Relaxed structures: Sr4Hf3O10

Hydrostatic pressure was applied to Sr4Hf3O10. The atoms and the lattice relaxed at each pressure.

Sr4Hf3O10 (I4/mmm), at 5 GPa, relaxed in r2SCAN (VASP):
{"group": "I4/mmm", "cell": {"a": 4.06, "c": 28.79}, "sites": [["Hf", "2a", 0, 0, 0], ["Hf", "4e", 0, 0, 0.1423], ["O", "4c", 0, 0.5, 0], ["O", "4e", 0, 0, 0.0708], ["O", "4e", 0, 0, 0.2134], ["O", "8g", 0, 0.5, 0.1407], ["Sr", "4e", 0, 0, 0.2959], ["Sr", "4e", 0, 0, 0.4302]]}

Sr4Hf3O10 (I4/mmm), at 5 GPa, relaxed in PBEsol (VASP):
{"group": "I4/mmm", "cell": {"a": 4.05, "c": 28.644}, "sites": [["Hf", "2a", 0, 0, 0], ["Hf", "4e", 0, 0, 0.1426], ["O", "4c", 0, 0.5, 0], ["O", "4e", 0, 0, 0.0709], ["O", "4e", 0, 0, 0.2139], ["O", "8g", 0, 0.5, 0.1409], ["Sr", "4e", 0, 0, 0.296], ["Sr", "4e", 0, 0, 0.4302]]}

Sr4Hf3O10 (I4/mmm), at 10 GPa, relaxed in r2SCAN (VASP):
{"group": "I4/mmm", "cell": {"a": 4.026, "c": 28.52}, "sites": [["Hf", "2a", 0, 0, 0], ["Hf", "4e", 0, 0, 0.1425], ["O", "4c", 0, 0.5, 0], ["O", "4e", 0, 0, 0.0709], ["O", "4e", 0, 0, 0.2139], ["O", "8g", 0, 0.5, 0.1406], ["Sr", "4e", 0, 0, 0.296], ["Sr", "4e", 0, 0, 0.4301]]}

Sr4Hf3O10 (I4/mmm), at 10 GPa, relaxed in PBEsol (VASP):
{"group": "I4/mmm", "cell": {"a": 4.015, "c": 28.369}, "sites": [["Hf", "2a", 0, 0, 0], ["Hf", "4e", 0, 0, 0.1429], ["O", "4c", 0, 0.5, 0], ["O", "4e", 0, 0, 0.0711], ["O", "4e", 0, 0, 0.2144], ["O", "8g", 0, 0.5, 0.1408], ["Sr", "4e", 0, 0, 0.2962], ["Sr", "4e", 0, 0, 0.4301]]}

Sr4Hf3O10 (I4/mmm), at 15 GPa, relaxed in r2SCAN (VASP):
{"group": "I4/mmm", "cell": {"a": 3.995, "c": 28.276}, "sites": [["Hf", "2a", 0, 0, 0], ["Hf", "4e", 0, 0, 0.1427], ["O", "4c", 0, 0.5, 0], ["O", "4e", 0, 0, 0.071], ["O", "4e", 0, 0, 0.2144], ["O", "8g", 0, 0.5, 0.1405], ["Sr", "4e", 0, 0, 0.2961], ["Sr", "4e", 0, 0, 0.4301]]}

Sr4Hf3O10 (I4/mmm), at 15 GPa, relaxed in PBEsol (VASP):
{"group": "I4/mmm", "cell": {"a": 3.984, "c": 28.123}, "sites": [["Hf", "2a", 0, 0, 0], ["Hf", "4e", 0, 0, 0.1431], ["O", "4c", 0, 0.5, 0], ["O", "4e", 0, 0, 0.0712], ["O", "4e", 0, 0, 0.2149], ["O", "8g", 0, 0.5, 0.1406], ["Sr", "4e", 0, 0, 0.2963], ["Sr", "4e", 0, 0, 0.4301]]}
